Relaxed structures: Pm-3m MgAu(111) on P4/mmm FePt(101)

2 cells of MgAu(111) on 3 of FePt(101), with [10-1] along [10-1]; the film is strained by +2.7% and +0.1% in the plane and −0.5% along its normal. The learned potential PET-MAD placed the film on the substrate, for up to three pairs of terminations. DFT then relaxed up to 6 Å on each side of the interface, with the rest of the substrate held and the rest of the film rigid, and the same atoms of each slab alone.

The interface (14 Au, 18 Fe, 14 Mg and 18 Pt atoms), relaxed in r2SCAN+rVV10:
64
Lattice="0 4.6038 0 -8.1816 0 0 0 0 38.4" pbc="T T F"
Fe -5.454 1.13 6.749
Fe -2.727 1.13 6.749
Fe 0 1.13 6.749
Pt -6.818 3.432 6.749
Pt -4.091 3.432 6.749
Pt -1.364 3.432 6.749
Pt -6.818 0.444 8.946
Pt -4.091 0.444 8.946
Pt -1.364 0.444 8.946
Fe -5.454 2.746 8.946
Fe -2.727 2.746 8.946
Fe 0 2.746 8.946
Pt -6.818 2.059 11.144
Pt -4.091 2.059 11.144
Pt -1.364 2.059 11.144
Fe -5.454 4.361 11.144
Fe -2.727 4.361 11.144
Fe 0 4.361 11.144
Fe -8.165 1.44 13.337
Fe -5.464 1.442 13.349
Fe -2.732 1.438 13.333
Pt -6.817 3.727 13.346
Pt -4.092 3.72 13.331
Pt -1.361 3.718 13.327
Pt -4.092 0.749 15.487
Pt -6.819 0.762 15.532
Pt -1.359 0.767 15.471
Fe -5.463 3.042 15.586
Fe -2.719 3.044 15.559
Fe 0 3.049 15.58
Fe -0.053 4.543 17.59
Fe -5.405 4.582 17.607
Fe -2.716 4.581 17.602
Pt -4.087 2.304 17.729
Pt -1.366 2.257 17.746
Pt -6.823 2.381 17.811
Au -6.825 0.411 19.792
Au -2.702 3.256 19.907
Mg -1.304 0.917 20.231
Mg -5.391 2.771 20.197
Au -4.009 0.677 21.429
Au -8.121 3.063 21.413
Mg -6.703 0.734 22.418
Mg -2.611 3.023 22.482
Au -1.215 0.767 23.271
Au -5.319 3 23.251
Mg -3.971 0.725 24.237
Mg -8.049 3.047 24.226
Au -6.685 0.738 25.165
Au -2.594 3.04 25.165
Mg -1.23 0.738 26.099
Mg -5.321 3.04 26.099
Au -3.938 0.737 27.054
Au -8.028 3.039 27.054
Mg -6.645 0.739 27.983
Mg -2.554 3.041 27.983
Au -1.171 0.738 28.841
Au -5.262 3.04 28.841
Mg -3.887 0.742 29.893
Mg -7.978 3.043 29.893
Au -6.6 0.742 30.772
Au -2.51 3.044 30.772
Mg -1.138 0.744 31.6
Mg -5.228 3.046 31.6

The strained slab of Pm-3m MgAu(111) alone (14 Au and 14 Mg atoms), relaxed in r2SCAN+rVV10:
28
Lattice="0 4.6038 0 -8.1816 0 0 0 0 25.6" pbc="T T F"
Au -6.725 0.788 6.975
Au -2.634 3.09 6.975
Mg -1.24 0.788 7.463
Mg -5.33 3.089 7.463
Au -3.944 0.788 8.346
Au -8.034 3.089 8.346
Mg -6.68 0.788 9.539
Mg -2.589 3.09 9.539
Au -1.219 0.788 10.372
Au -5.309 3.09 10.372
Mg -3.929 0.788 11.261
Mg -8.019 3.09 11.261
Au -6.617 0.788 12.232
Au -2.526 3.09 12.232
Mg -1.162 0.788 13.166
Mg -5.253 3.09 13.166
Au -3.869 0.787 14.121
Au -7.96 3.089 14.121
Mg -6.577 0.789 15.049
Mg -2.486 3.091 15.049
Au -1.103 0.788 15.908
Au -5.194 3.09 15.908
Mg -3.818 0.792 16.96
Mg -7.909 3.094 16.96
Au -6.532 0.792 17.838
Au -2.441 3.094 17.838
Mg -1.069 0.794 18.666
Mg -5.16 3.096 18.666

The interface (14 Au, 18 Fe, 14 Mg and 18 Pt atoms), relaxed in r2SCAN+rVV10:
64
Lattice="0 4.6038 0 -8.1816 0 0 0 0 38.4" pbc="T T F"
Fe -5.454 1.13 6.878
Fe -2.727 1.13 6.878
Fe 0 1.13 6.878
Pt -6.818 3.432 6.878
Pt -4.091 3.432 6.878
Pt -1.364 3.432 6.878
Pt -6.818 0.444 9.075
Pt -4.091 0.444 9.075
Pt -1.364 0.444 9.075
Fe -5.454 2.746 9.075
Fe -2.727 2.746 9.075
Fe 0 2.746 9.075
Pt -6.818 2.059 11.272
Pt -4.091 2.059 11.272
Pt -1.364 2.059 11.272
Fe -5.454 4.361 11.272
Fe -2.727 4.361 11.272
Fe 0 4.361 11.272
Pt -6.818 3.686 13.441
Fe -8.18 1.388 13.476
Fe -5.453 1.39 13.479
Fe -2.727 1.395 13.478
Pt -4.089 3.692 13.456
Pt -1.364 3.691 13.459
Fe -8.172 2.941 15.604
Fe -5.456 2.943 15.61
Pt -6.82 0.637 15.661
Pt -4.089 0.669 15.662
Pt -1.363 0.674 15.667
Fe -2.732 2.953 15.652
Fe -5.403 0.056 17.804
Fe -0.064 0.064 17.826
Pt -6.819 2.354 17.809
Pt -4.116 2.378 17.845
Pt -1.332 2.365 17.847
Fe -2.726 4.573 17.804
Mg -2.733 1.672 19.944
Mg -6.829 3.79 19.977
Au -5.447 1.475 20.274
Au -1.334 3.978 20.259
Mg -0.043 1.548 21.472
Mg -4.13 3.889 21.473
Au -2.787 1.581 22.582
Au -6.896 3.831 22.601
Mg -5.494 1.546 23.263
Mg -1.413 3.869 23.262
Au -0.026 1.549 24.292
Au -4.122 3.857 24.291
Mg -2.727 1.551 25.254
Mg -6.818 3.853 25.254
Au -5.454 1.551 26.189
Au -1.363 3.853 26.189
Mg -8.152 1.554 27.162
Mg -4.061 3.856 27.162
Au -2.678 1.553 28.048
Au -6.769 3.855 28.048
Mg -5.388 1.555 28.907
Mg -1.297 3.857 28.907
Au -8.082 1.556 30.06
Au -3.991 3.858 30.06
Mg -2.62 1.556 30.892
Mg -6.711 3.858 30.892
Au -5.332 1.554 31.489
Au -1.242 3.856 31.489

The strained slab of Pm-3m MgAu(111) alone (14 Au and 14 Mg atoms), relaxed in r2SCAN+rVV10:
28
Lattice="0 4.6038 0 -8.1816 0 0 0 0 25.6" pbc="T T F"
Mg -2.811 1.494 6.973
Mg -6.901 3.796 6.973
Au -5.511 1.494 7.768
Au -1.42 3.796 7.768
Mg -0.065 1.494 8.646
Mg -4.156 3.796 8.646
Au -2.78 1.494 9.722
Au -6.871 3.796 9.722
Mg -5.476 1.494 10.556
Mg -1.385 3.796 10.556
Au -8.169 1.494 11.447
Au -4.079 3.796 11.447
Mg -2.709 1.494 12.43
Mg -6.799 3.796 12.43
Au -5.436 1.494 13.364
Au -1.345 3.796 13.364
Mg -8.134 1.497 14.337
Mg -4.043 3.799 14.337
Au -2.66 1.496 15.224
Au -6.751 3.798 15.224
Mg -5.369 1.498 16.082
Mg -1.278 3.8 16.082
Au -8.063 1.499 17.235
Au -3.972 3.801 17.235
Mg -2.602 1.499 18.067
Mg -6.693 3.801 18.067
Au -5.314 1.497 18.664
Au -1.223 3.799 18.664
